Relaxed structures from a DFT study of a Si dangling bond (backed by three Si) near the interface of HfSiO4 on Si(001)

They can include metastable forms and reference structures, such as a clean host or a free molecule. Learned potentials proposed many of the starting structures, and made any amorphous part.

A reaction's end (H5Hf19O88Si123, net moment 1 μB), relaxed in r2SCAN:
235
Lattice="10.8885 0 0 0 10.8885 0 -1.2979 0.0441 32.6726" pbc="T T T"
O 9.232 1.412 0.143
O 1.187 3.916 0.087
O 3.594 6.834 0.068
H 9.024 7.05 0.057
Si 0.239 5.213 0.45
Si 4.822 5.779 0.422
Si 8.033 8.088 0.494
Si 5.431 10.394 0.492
Si 8.101 2.5 0.619
Si 10.36 0.35 0.686
Si 2.522 7.916 0.715
Si 2.28 2.874 0.754
Si 9.311 4.183 1.729
Si 6.46 1.272 1.761
Si 6.464 6.881 1.755
Si 3.842 4.158 1.893
Si 3.746 9.552 1.865
Si 9.23 9.551 1.875
Si 1.029 1.422 2.054
Si 1.084 6.721 2.056
Si 7.861 5.483 3.091
Si 5.183 2.711 3.162
Si 5.134 8.192 3.218
Si 10.577 8.183 3.249
Si 7.832 10.888 3.225
Si 2.413 0.004 3.268
Si 10.564 2.852 3.286
Si 2.5 5.43 3.372
Si 6.557 4.089 4.516
Si 3.796 1.391 4.573
Si 9.208 1.403 4.57
Si 9.183 6.815 4.556
Si 1.071 9.521 4.616
Si 6.492 9.538 4.601
Si 1.074 4.105 4.678
Si 3.841 6.842 4.653
Si 5.14 0.027 5.949
Si 10.589 0.033 5.926
Si 7.875 2.752 5.943
Si 5.209 5.442 5.936
Si 2.434 2.714 5.98
Si 10.569 5.49 5.955
Si 2.443 8.189 5.984
Si 7.852 8.169 5.951
Si 1.062 1.359 7.333
Si 6.51 1.39 7.297
Si 3.812 4.102 7.292
Si 9.235 4.106 7.323
Si 1.054 6.835 7.312
Si 6.522 6.806 7.343
Si 3.792 9.561 7.341
Si 9.23 9.551 7.282
Si 7.868 0.014 8.643
Si 2.433 5.465 8.639
Si 2.424 0.016 8.708
Si -0.293 2.74 8.684
Si 5.163 2.751 8.658
Si 7.885 5.454 8.707
Si -0.298 8.203 8.657
Si 5.149 8.181 8.693
Si 3.817 1.401 10.024
Si 9.206 1.369 10.022
Si 1.097 4.111 10.02
Si 3.763 6.816 10.039
Si 9.248 6.847 10.036
Si 6.533 9.548 10.038
Si 6.502 4.092 10.058
Si 1.055 9.526 10.052
Si 5.173 0.037 11.381
Si 7.84 2.7 11.414
Si 2.486 2.778 11.381
Si -0.261 5.487 11.367
Si 5.133 5.469 11.401
Si 2.411 8.165 11.426
Si 7.883 8.185 11.417
Si -0.326 10.892 11.372
Si 1.095 1.377 12.626
Si 9.237 4.114 12.658
Si 3.82 9.557 12.715
Si 6.478 1.354 12.843
Si 3.822 4.12 12.823
Si 1.06 6.804 12.821
Si 6.487 6.829 12.76
Si 9.225 9.555 12.797
Si -0.238 2.755 13.923
Si 2.43 0.04 14.002
Si 7.845 5.398 14.04
Si 5.16 8.245 14.136
Si 5.144 2.744 14.239
Si 2.46 5.473 14.2
Si -0.33 8.172 14.164
Si 7.84 10.862 14.206
Si 9.31 1.448 15.29
Si 1.046 4.034 15.415
Si 9.079 6.82 15.431
Si 1.142 9.564 15.402
Si 3.658 1.378 15.504
Si 3.849 6.87 15.546
Si 6.595 4.072 15.575
Si 6.513 9.493 15.682
Si -0.138 0.195 16.606
Si -0.507 5.299 16.581
Si 5.615 5.874 16.712
Si 8.35 2.965 16.792
Si 2.728 8.524 16.82
Si 4.888 10.788 16.822
Si 2.004 2.444 16.885
Si 7.312 7.542 16.886
O 9.354 4.2 17.249
O 0.89 1.274 17.375
O 3.84 9.637 17.525
H 9.969 10.336 17.622
O 0.314 6.178 17.672
O 5.347 0.816 18.108
O 8.195 2.038 18.097
H 5.241 5.52 18.103
O 2.062 8.206 18.283
O 2.368 2.982 18.367
O 7.618 7.536 18.5
Hf 0.569 7.164 19.311
O 3.137 0.639 19.616
Si 4.77 0.996 19.604
O -0.327 0.449 19.835
O 9.899 8.561 19.771
Hf 3.181 9.412 19.887
Hf 8.824 1.72 19.953
Hf 1.502 2.094 19.973
O 9.797 5.883 20.005
O -0.13 3.258 20.143
O 4.142 7.729 20.085
O 5.077 2.443 20.227
O 4.319 5.042 20.248
O 7.497 0.383 20.299
O 1.931 6.249 20.324
O 1.256 9.213 20.341
O 8.307 3.635 20.447
Hf 8.228 7.288 20.363
Si -0.244 9.841 20.506
O 5.188 10.534 20.47
Si 9.698 4.385 20.719
Si 3.503 6.367 20.732
Si 4.227 3.615 21.004
O 2.686 3.164 21.089
O 7.584 8.985 21.272
Si 6.608 10.36 21.439
O 7.03 6.222 21.655
O 1.374 0.945 21.884
O 9.323 1.658 22.104
O 3.157 9.755 22.05
O -0.641 9.901 22.068
O 9.944 4.728 22.294
O 3.611 6.569 22.313
O 9.281 7.357 22.348
O 4.889 3.877 22.495
O 5.723 9.243 22.608
Si 2.655 0.29 22.71
O 6.902 0.567 22.651
O 3.826 1.346 22.913
Si 8.009 1.666 23.12
Si 9.647 6.031 23.222
Hf 7.332 8 23.195
Hf -0.194 0.392 23.311
Hf 6.538 5.037 23.324
Hf 4.117 8.188 23.325
O 7.325 3.107 23.366
O 5.723 6.962 23.902
O 2.065 7.988 24.015
O 8.235 5.895 24.054
O 1.842 10.896 24.099
Hf 4.568 2.674 24.191
O 0.03 6.178 24.184
O 8.894 0.991 24.349
O 7.829 9.137 24.661
Si 1.334 6.811 24.877
O 5.677 1.3 25.008
O -0.243 10.014 24.951
O 5.611 4.379 25.162
O 2.434 5.656 25.202
O 3.957 9.199 25.171
O 3.004 3.104 25.32
Hf 1.733 9.426 25.719
Hf 8.854 10.316 25.794
Si 2.521 4.38 26.197
O 0.962 7.67 26.201
Si 5.906 1.094 26.572
Si 4.521 9.265 26.694
O 7.441 0.674 26.915
O -1.057 1.169 26.946
O 1.062 4.263 26.921
O 5.651 8.166 27.068
O 5.052 10.73 27.074
Hf 5.705 4.419 27.204
O 1.199 10.617 27.217
O 5.62 2.491 27.296
O 3.581 4.603 27.436
O 8.975 9.164 27.4
O 3.159 9.097 27.538
O 7.624 4.712 27.722
Si 0.206 0.768 27.816
O 1.135 2.005 28.389
O 5.18 6.143 28.639
Si 5.796 7.648 28.625
Hf 8.405 1.092 28.673
Hf 0.598 4.086 28.769
O 9.567 3.202 28.876
Si 8.47 8.884 28.901
Si 8.647 4.597 28.971
O -0.922 5.607 29.036
O 7.381 7.671 29
O 3.548 0.837 29.059
O -0.591 0.297 29.182
O 5.252 3.805 29.535
O 7.838 10.261 29.462
Si 2.316 1.686 29.569
O 1.621 5.708 29.62
O 4.907 8.566 29.595
Hf 3.676 5.038 29.688
Hf 3.344 9.771 29.665
O 7.174 2.073 29.777
O -1.088 8.501 29.815
O 2.408 3.298 29.887
O 1.62 8.761 29.928
O 7.725 4.553 30.316
Si 6.551 3.401 30.418
Hf 0.181 7.005 30.382
O 1.589 0.646 30.594
Hf 0.19 10.09 30.735
O 3.965 5.387 31.576
O 3.848 10.264 31.586
O -0.911 6.057 31.701
H 6.215 8.756 31.925
O 6.117 3.193 31.952
O 0.38 8.413 32.048
O -1.03 10.808 32.04
H 1.672 2.213 32.326

A reaction's end (H5Hf19O88Si123, net moment 1 μB), relaxed in HSE06:
235
Lattice="10.8885 0 0 0 10.8885 0 -1.2979 0.0441 32.6726" pbc="T T T"
O 1.195 3.931 0.111
O 3.593 6.829 0.097
O 9.246 1.429 0.168
Si 4.819 5.779 0.445
Si 0.253 5.226 0.477
Si 5.588 10.284 0.484
Si 8.107 2.507 0.637
Si 10.354 0.353 0.706
Si 2.542 7.931 0.737
Si 2.279 2.888 0.782
Si 7.367 8.725 0.765
Si 9.322 4.191 1.742
Si 6.474 1.263 1.779
Si 6.435 6.875 1.818
Si 3.84 4.167 1.925
Si 3.817 9.541 1.877
Si 9.2 9.587 1.914
Si 1.033 1.42 2.071
Si 1.098 6.736 2.075
Si 7.883 5.497 3.1
Si 5.187 2.703 3.167
Si 10.554 8.177 3.244
Si 2.452 0.003 3.255
Si 7.843 0.042 3.289
Si 10.567 2.857 3.303
Si 5.107 8.161 3.292
Si 2.498 5.441 3.402
Si 6.556 4.101 4.512
Si 3.801 1.395 4.586
Si 9.212 1.441 4.616
Si 9.181 6.824 4.578
Si 1.068 9.533 4.591
Si 6.49 9.54 4.622
Si 1.071 4.111 4.694
Si 3.807 6.841 4.716
Si 10.599 0.045 5.926
Si 5.208 5.442 5.95
Si 5.14 0.032 5.964
Si 2.436 2.719 5.988
Si 7.868 2.785 5.967
Si 10.567 5.498 5.968
Si 2.41 8.208 6.004
Si 7.852 8.179 5.969
Si 1.065 1.365 7.34
Si 6.508 1.402 7.305
Si 3.813 4.104 7.302
Si 9.231 4.127 7.342
Si 1.041 6.845 7.33
Si 3.782 9.572 7.348
Si 9.24 9.562 7.284
Si 6.521 6.81 7.352
Si 7.873 0.025 8.64
Si 2.434 5.474 8.639
Si 2.423 0.026 8.718
Si -0.293 2.748 8.685
Si 5.162 2.757 8.668
Si 7.883 5.469 8.723
Si -0.305 8.214 8.67
Si 5.144 8.187 8.691
Si 3.815 1.409 10.03
Si 9.207 1.378 10.022
Si 1.098 4.119 10.017
Si 3.762 6.824 10.038
Si 9.244 6.861 10.046
Si 6.534 9.556 10.029
Si 6.501 4.099 10.063
Si 1.054 9.535 10.056
Si 5.176 0.044 11.373
Si 7.841 2.706 11.412
Si 2.486 2.789 11.379
Si -0.26 5.495 11.36
Si 5.132 5.479 11.399
Si 2.412 8.173 11.423
Si 7.878 8.198 11.416
Si -0.327 10.902 11.371
Si 1.095 1.386 12.621
Si 9.24 4.123 12.648
Si 3.825 9.564 12.705
Si 6.478 1.36 12.835
Si 3.823 4.129 12.818
Si 1.062 6.808 12.812
Si 6.486 6.838 12.754
Si 9.222 9.565 12.791
Si -0.239 2.765 13.913
Si 2.438 0.049 13.988
Si 7.847 5.407 14.026
Si -0.329 8.177 14.146
Si 5.163 8.253 14.126
Si 5.148 2.753 14.227
Si 2.463 5.482 14.191
Si 7.836 10.868 14.197
Si 9.303 1.455 15.273
Si 1.049 4.043 15.401
Si 9.08 6.829 15.413
Si 1.147 9.566 15.374
Si 3.664 1.388 15.49
Si 3.854 6.882 15.529
Si 6.602 4.081 15.558
Si 6.512 9.496 15.673
Si -0.137 0.195 16.567
Si -0.505 5.309 16.562
Si 5.622 5.885 16.689
Si 8.354 2.972 16.78
Si 2.732 8.536 16.803
Si 4.889 10.795 16.812
Si 2.001 2.443 16.863
Si 7.321 7.548 16.874
O 9.356 4.209 17.217
O 0.895 1.268 17.319
O 3.836 9.651 17.506
H 9.982 10.341 17.594
O 0.304 6.187 17.658
O 5.347 0.816 18.102
O 8.207 2.061 18.093
H 5.239 5.523 18.075
O 2.068 8.214 18.262
O 2.349 2.97 18.351
O 7.635 7.538 18.484
Hf 0.584 7.169 19.292
O 3.152 0.651 19.618
Si 4.782 1.005 19.6
O -0.324 0.454 19.824
O 9.916 8.564 19.762
Hf 8.831 1.73 19.95
Hf 3.194 9.424 19.881
Hf 1.522 2.111 19.983
O 9.813 5.89 20.005
O -0.118 3.264 20.15
O 4.15 7.74 20.058
O 5.086 2.455 20.217
O 4.341 5.057 20.248
O 7.5 0.399 20.3
O 1.952 6.26 20.3
O 1.269 9.224 20.32
O 8.328 3.645 20.446
Hf 8.242 7.296 20.352
Si -0.23 9.847 20.492
O 5.198 10.545 20.468
Si 9.716 4.395 20.718
Si 3.518 6.383 20.715
Si 4.248 3.629 21
O 2.709 3.184 21.083
O 7.59 8.991 21.261
Si 6.619 10.368 21.435
O 7.055 6.234 21.655
O 1.386 0.956 21.88
O 3.168 9.767 22.046
O 9.328 1.659 22.102
O -0.619 9.908 22.052
O 9.96 4.74 22.29
O 3.621 6.604 22.291
O 9.291 7.366 22.339
O 4.908 3.883 22.492
O 5.736 9.249 22.603
Si 2.662 0.299 22.707
O 6.918 0.565 22.652
O 3.822 1.359 22.925
Si 8.02 1.666 23.119
Si 9.66 6.044 23.213
Hf 7.345 8.006 23.184
Hf -0.186 0.394 23.303
Hf 6.561 5.04 23.321
Hf 4.133 8.2 23.33
O 7.338 3.106 23.364
O 5.737 6.965 23.886
O 8.252 5.905 24.047
O 2.087 7.988 24.027
O 1.842 10.897 24.087
Hf 4.572 2.686 24.194
O 0.043 6.192 24.171
O 8.908 0.993 24.345
O 7.853 9.126 24.658
Si 1.339 6.818 24.881
O -0.237 10.026 24.943
O 5.67 1.312 25.017
O 5.628 4.384 25.159
O 2.43 5.663 25.219
O 3.958 9.208 25.184
O 3.016 3.123 25.326
Hf 1.735 9.435 25.716
Hf 8.861 10.314 25.791
Si 2.53 4.388 26.21
O 0.956 7.682 26.192
Si 5.908 1.099 26.576
Si 4.511 9.279 26.711
O 7.439 0.663 26.914
O 1.08 4.261 26.94
O -1.063 1.166 26.959
O 5.636 8.178 27.084
O 5.045 10.745 27.081
Hf 5.715 4.426 27.206
O 1.203 10.645 27.194
O 5.641 2.499 27.297
O 3.596 4.611 27.443
O 8.989 9.175 27.407
O 3.152 9.112 27.55
O 7.632 4.715 27.73
Si 0.207 0.771 27.821
O 1.127 2.005 28.41
O 5.185 6.144 28.648
Si 5.796 7.652 28.633
Hf 8.407 1.079 28.673
Hf 0.602 4.086 28.781
O 9.572 3.193 28.868
Si 8.48 8.882 28.901
Si 8.654 4.58 28.972
O 7.384 7.679 28.983
O 3.525 0.832 29.097
O -0.919 5.59 29.066
O -0.586 0.286 29.182
O 7.851 10.253 29.47
Si 2.297 1.687 29.597
O 5.259 3.809 29.551
O 1.62 5.708 29.643
O 4.912 8.559 29.614
Hf 3.683 5.035 29.709
Hf 3.355 9.77 29.701
O 7.17 2.053 29.776
O -1.084 8.493 29.823
O 2.405 3.301 29.893
O 1.614 8.782 29.949
O 7.739 4.515 30.316
Si 6.555 3.377 30.423
Hf 0.18 7.008 30.409
O 1.554 0.679 30.632
Hf 0.184 10.098 30.754
O 3.954 5.383 31.601
H 7.237 6.335 31.561
O 3.833 10.268 31.602
O -0.925 6.081 31.738
H 6.892 6.9 31.912
O 6.13 3.181 31.959
O 0.399 8.419 32.067
O -1.044 10.787 32.069
H 1.68 2.232 32.359

A reaction's end (H5Hf19O88Si123, net moment 1 μB), relaxed in HSE06:
235
Lattice="10.8885 0 0 0 10.8885 0 -1.2979 0.0441 32.6726" pbc="T T T"
O 3.581 6.836 0.081
O 9.277 1.514 0.237
O 1.077 3.919 0.202
H 8.062 5.502 0.19
Si 4.815 5.796 0.444
Si 0.208 5.28 0.455
Si 5.618 10.269 0.477
Si 8.053 2.539 0.57
Si 10.344 0.376 0.721
Si 2.539 7.942 0.735
Si 7.402 8.665 0.676
Si 2.225 2.91 0.801
Si 8.881 4.675 1.145
Si 6.482 1.269 1.785
Si 3.826 4.173 1.91
Si 6.396 6.912 1.858
Si 3.829 9.543 1.876
Si 9.174 9.593 1.902
Si 1.045 1.394 2.092
Si 1.085 6.748 2.073
Si 7.862 5.53 3.112
Si 5.174 2.704 3.158
Si 10.55 8.197 3.237
Si 7.835 0.036 3.298
Si 5.078 8.181 3.322
Si 2.473 10.876 3.269
Si 10.633 2.735 3.441
Si 2.491 5.449 3.393
Si 6.562 4.089 4.501
Si 3.804 1.399 4.593
Si 9.191 6.831 4.577
Si 1.071 9.528 4.597
Si 6.483 9.544 4.642
Si 9.188 1.391 4.668
Si 1.084 4.125 4.718
Si 3.798 6.833 4.727
Si 5.215 5.433 5.948
Si 5.138 0.038 5.98
Si 10.606 0.015 5.959
Si 2.447 2.717 6.005
Si 7.857 2.778 5.979
Si 10.564 5.503 5.979
Si 2.405 8.199 6.015
Si 7.853 8.173 5.975
Si 1.066 1.365 7.349
Si 6.506 1.4 7.325
Si 3.826 4.102 7.315
Si 9.228 4.123 7.346
Si 1.04 6.84 7.345
Si 9.239 9.54 7.308
Si 6.521 6.804 7.354
Si 3.778 9.57 7.354
Si 2.438 5.469 8.647
Si 2.422 0.024 8.727
Si 7.875 0.018 8.65
Si -0.295 2.747 8.691
Si 5.165 2.754 8.687
Si 7.881 5.464 8.728
Si -0.305 8.2 8.691
Si 5.144 8.184 8.693
Si 3.815 1.404 10.04
Si 9.208 1.374 10.029
Si 1.1 4.114 10.022
Si 3.764 6.821 10.044
Si 6.534 9.55 10.035
Si 6.504 4.098 10.075
Si 9.242 6.849 10.059
Si 1.055 9.531 10.065
Si 5.178 0.038 11.38
Si 7.843 2.701 11.419
Si 2.485 2.785 11.386
Si -0.258 5.486 11.369
Si 5.133 5.477 11.406
Si 2.414 8.169 11.429
Si 7.877 8.193 11.423
Si -0.326 10.899 11.377
Si 1.096 1.382 12.626
Si 9.242 4.116 12.656
Si 3.827 9.559 12.711
Si 6.48 1.355 12.84
Si 3.824 4.126 12.822
Si 1.063 6.804 12.816
Si 6.487 6.834 12.761
Si 9.223 9.561 12.796
Si -0.237 2.759 13.92
Si 2.439 0.044 13.991
Si 7.848 5.402 14.03
Si -0.327 8.174 14.149
Si 5.164 8.249 14.131
Si 5.149 2.75 14.229
Si 2.464 5.479 14.195
Si 7.837 10.863 14.201
Si 9.305 1.45 15.277
Si 1.05 4.039 15.404
Si 9.082 6.824 15.414
Si 1.149 9.562 15.377
Si 3.666 1.384 15.49
Si 3.855 6.877 15.533
Si 6.602 4.077 15.561
Si 6.514 9.493 15.675
Si -0.134 0.192 16.571
Si -0.503 5.306 16.563
Si 5.624 5.88 16.691
Si 8.355 2.97 16.781
Si 2.734 8.533 16.804
Si 4.891 10.792 16.811
Si 2.005 2.44 16.863
Si 7.322 7.544 16.872
O 9.357 4.206 17.218
O 0.898 1.266 17.321
O 3.839 9.647 17.505
H 9.985 10.336 17.597
O 0.308 6.184 17.656
O 5.35 0.815 18.099
O 8.207 2.057 18.092
H 5.242 5.52 18.078
O 2.357 2.969 18.348
O 2.071 8.211 18.262
O 7.637 7.534 18.481
Hf 0.588 7.165 19.292
O 3.156 0.648 19.615
Si 4.786 1.002 19.598
O -0.32 0.449 19.819
O 9.92 8.56 19.758
Hf 8.836 1.726 19.947
Hf 3.198 9.421 19.88
Hf 1.526 2.109 19.979
O 9.817 5.885 20.001
O -0.114 3.26 20.145
O 4.154 7.736 20.054
O 5.09 2.452 20.215
O 4.346 5.054 20.247
O 7.505 0.394 20.294
O 1.957 6.255 20.298
Hf 8.245 7.29 20.349
O 1.273 9.219 20.319
O 8.332 3.642 20.444
Si -0.226 9.843 20.488
O 5.203 10.542 20.463
Si 9.72 4.391 20.716
Si 3.523 6.38 20.712
Si 4.252 3.626 20.999
O 2.711 3.183 21.078
O 7.592 8.986 21.254
Si 6.625 10.364 21.429
O 7.057 6.232 21.652
O 1.39 0.953 21.872
O 3.174 9.769 22.04
O -0.616 9.905 22.048
O 9.335 1.656 22.096
O 9.967 4.737 22.287
O 3.625 6.604 22.288
O 9.294 7.361 22.331
O 4.911 3.877 22.491
O 6.926 0.561 22.645
O 5.74 9.246 22.598
Si 2.668 0.302 22.699
O 3.823 1.366 22.914
Si 8.026 1.662 23.113
Si 9.662 6.041 23.208
Hf 7.347 7.998 23.175
Hf -0.179 0.391 23.297
Hf 6.562 5.033 23.321
Hf 4.138 8.198 23.327
O 7.347 3.102 23.362
O 5.739 6.963 23.882
O 8.255 5.901 24.041
O 2.091 7.992 24.019
O 1.849 10.899 24.079
Hf 4.569 2.687 24.198
O 0.043 6.199 24.168
O 8.916 0.985 24.336
O 7.862 9.113 24.652
Si 1.34 6.823 24.874
O -0.228 10.02 24.935
O 5.661 1.29 24.995
O 5.627 4.386 25.148
O 2.428 5.665 25.204
O 3.965 9.208 25.183
O 3.01 3.125 25.325
Hf 1.748 9.438 25.705
Hf 8.868 10.305 25.776
Si 2.524 4.396 26.202
O 0.964 7.687 26.188
Si 5.912 1.095 26.555
Si 4.519 9.281 26.71
O 7.448 0.666 26.881
O -1.04 1.169 26.936
O 1.071 4.272 26.93
O 5.647 8.182 27.081
O 5.054 10.746 27.084
O 5.624 2.503 27.249
Hf 5.706 4.428 27.208
O 1.242 10.679 27.163
O 3.589 4.631 27.432
O 8.988 9.184 27.407
O 3.159 9.113 27.548
Si 0.232 0.783 27.801
O 7.618 4.716 27.756
O 1.131 2.023 28.409
Hf 8.433 1.074 28.63
Si 5.799 7.668 28.634
O 5.176 6.167 28.657
Hf 0.594 4.102 28.772
O 9.571 3.19 28.875
Si 8.483 8.893 28.905
Si 8.64 4.57 29
O 7.384 7.692 28.998
O 3.519 0.855 29.106
O -0.932 5.585 29.08
O -0.559 0.28 29.155
O 5.238 3.818 29.479
O 7.864 10.27 29.468
Si 2.292 1.712 29.607
O 7.142 2.052 29.645
O 1.63 5.735 29.606
O 4.918 8.587 29.605
Hf 3.676 5.063 29.702
Hf 3.358 9.791 29.694
O -1.081 8.511 29.825
O 2.394 3.327 29.899
O 1.611 8.812 29.943
O 7.708 4.471 30.339
Si 6.512 3.332 30.353
Hf 0.214 7.048 30.385
O 1.548 0.711 30.649
Hf 0.177 10.132 30.766
O 3.962 5.401 31.599
O 3.836 10.268 31.601
O -0.841 6.105 31.718
O 6.011 2.971 31.831
H 6.517 8.291 31.983
O 0.409 8.463 32.07
O -1.074 10.83 32.061
H 1.585 2.281 32.337
